Relaxed crystal structures

InF3 (R-3c), relaxed in HSE06+D3:
{"group": "R-3c", "cell": {"a": 5.317, "c": 14.549}, "sites": [["In", "6b", 0, 0, 0], ["F", "18e", 0.6282, 0, 0.25]]}

BiInF8 (C2/m), relaxed in HSE06+D3:
{"group": "C2/m", "cell": {"a": 7.999, "b": 7.783, "c": 11.577, "beta": 87.05}, "sites": [["In", "4e", 0.25, 0.25, 0], ["Bi", "4i", 0.1942, 0, 0.3078], ["F", "4i", 0.3102, 0, -0.0442], ["F", "4g", 0, 0.1916, 0], ["F", "8j", 0.2526, 0.1783, 0.1741], ["F", "8j", 0.1427, 0.1914, 0.4119], ["F", "4i", -0.0273, 0, 0.2426], ["F", "4i", 0.4351, 0, 0.3251]]}

PbInF7 (Pmmn), relaxed in HSE06+D3:
{"group": "Pmmn", "origin": 2, "cell": {"a": 8.097, "b": 7.846, "c": 11.846}, "sites": [["In", "4c", 0, 0, 0], ["Pb", "4f", -0.0077, 0.25, 0.298], ["F", "4f", -0.0421, 0.25, -0.0452], ["F", "4e", 0.25, 0.0287, -0.035], ["F", "8g", 0.0502, 0.0784, 0.1644], ["F", "2a", 0.25, 0.25, 0.3332], ["F", "2b", 0.25, 0.75, -0.2212], ["F", "8g", -0.0571, 0.0469, 0.3887]]}

CuInF6 (R-3), relaxed in HSE06+D3:
{"group": "R-3", "cell": {"a": 5.027, "c": 13.726}, "sites": [["In", "3a", 0, 0, 0], ["Cu", "3b", 0, 0, 0.5], ["F", "18f", 0.0389, 0.3548, 0.0874]]}

CuIn2SbF14 (P-1), relaxed in HSE06+D3:
{"group": "P-1", "cell": {"a": 5.449, "b": 5.231, "c": 18.485, "alpha": 89.3, "beta": 94.76, "gamma": 89.62}, "sites": [["Cu", "1a", 0, 0, 0], ["Cu", "1e", 0.5, 0.5, 0], ["In", "2i", 0.1188, -0.004, 0.2022], ["In", "2i", 0.622, 0.4963, 0.2026], ["Sb", "2i", 0.9618, 0.2498, 0.3919], ["F", "2i", 0.7487, 0.2411, 0.0226], ["F", "2i", 0.2487, 0.2564, 0.0209], ["F", "2i", 0.0362, 0.8828, 0.0953], ["F", "2i", 0.5252, 0.6091, 0.0953], ["F", "2i", 0.9419, 0.3358, 0.1731], ["F", "2i", 0.3049, 0.6641, 0.231], ["F", "2i", 0.4413, 0.1613, 0.1798], ["F", "2i", 0.7971, 0.8316, 0.2259], ["F", "2i", 0.1491, 0.1198, 0.3103], ["F", "2i", 0.7249, 0.3744, 0.3095], ["F", "2i", 0.765, 0.3987, 0.4565], ["F", "2i", 0.202, 0.1052, 0.4562], ["F", "2i", 0.1355, 0.5459, 0.3754], ["F", "2i", 0.7769, 0.9546, 0.3805]]}

CuIn2(AsF6)F8 (P-1), relaxed in HSE06+D3:
{"group": "P-1", "cell": {"a": 5.436, "b": 5.237, "c": 18.176, "alpha": 88.84, "beta": 94.69, "gamma": 89.44}, "sites": [["Cu", "1a", 0, 0, 0], ["Cu", "1e", 0.5, 0.5, 0], ["In", "2i", 0.1199, 0.9921, 0.2057], ["In", "2i", 0.6252, 0.49, 0.2056], ["As", "2i", 0.9649, 0.2479, 0.3907], ["F", "2i", 0.7478, 0.2395, 0.0231], ["F", "2i", 0.2478, 0.2566, 0.021], ["F", "2i", 0.0372, 0.8804, 0.097], ["F", "2i", 0.5243, 0.6068, 0.0969], ["F", "2i", 0.9452, 0.3325, 0.1742], ["F", "2i", 0.3103, 0.6617, 0.2357], ["F", "2i", 0.4434, 0.1569, 0.1826], ["F", "2i", 0.8005, 0.823, 0.2302], ["F", "2i", 0.1464, 0.1239, 0.3147], ["F", "2i", 0.7314, 0.3484, 0.3128], ["F", "2i", 0.7806, 0.3766, 0.4502], ["F", "2i", 0.1923, 0.1387, 0.4516], ["F", "2i", 0.1065, 0.5264, 0.3728], ["F", "2i", 0.8137, 0.9676, 0.3855]]}

CuIn4SbF20 (P-1), relaxed in HSE06+D3:
{"group": "P-1", "cell": {"a": 5.544, "b": 5.252, "c": 26.189, "alpha": 89.4, "beta": 91.43, "gamma": 89.72}, "sites": [["Cu", "1a", 0, 0, 0], ["Cu", "1e", 0.5, 0.5, 0], ["In", "2i", 0.0801, 0.9964, 0.1421], ["In", "2i", 0.5804, 0.4907, 0.1422], ["In", "2i", 0.6798, 0.4879, 0.2911], ["In", "2i", 0.1831, 0.9936, 0.2912], ["Sb", "2i", 0.4842, 0.7484, 0.4239], ["F", "2i", 0.7458, 0.2432, 0.0149], ["F", "2i", 0.2459, 0.2552, 0.0144], ["F", "2i", 0.0133, 0.8848, 0.067], ["F", "2i", 0.5093, 0.6081, 0.0671], ["F", "2i", 0.9032, 0.3305, 0.1228], ["F", "2i", 0.2637, 0.6657, 0.1619], ["F", "2i", 0.4034, 0.1586, 0.124], ["F", "2i", 0.7643, 0.8185, 0.1613], ["F", "2i", 0.6359, 0.3617, 0.2167], ["F", "2i", 0.1253, 0.1198, 0.2166], ["F", "2i", 0.497, 0.8184, 0.2693], ["F", "2i", 0.8657, 0.1624, 0.3117], ["F", "2i", -0.0036, 0.6662, 0.2745], ["F", "2i", 0.3577, 0.3245, 0.3079], ["F", "2i", 0.6851, 0.6186, 0.3666], ["F", "2i", 0.2653, 0.8688, 0.366], ["F", "2i", 0.2782, 0.8967, 0.4693], ["F", "2i", 0.709, 0.6078, 0.4692], ["F", "2i", 0.6559, 0.0446, 0.4119], ["F", "2i", 0.3063, 0.4527, 0.4163]]}
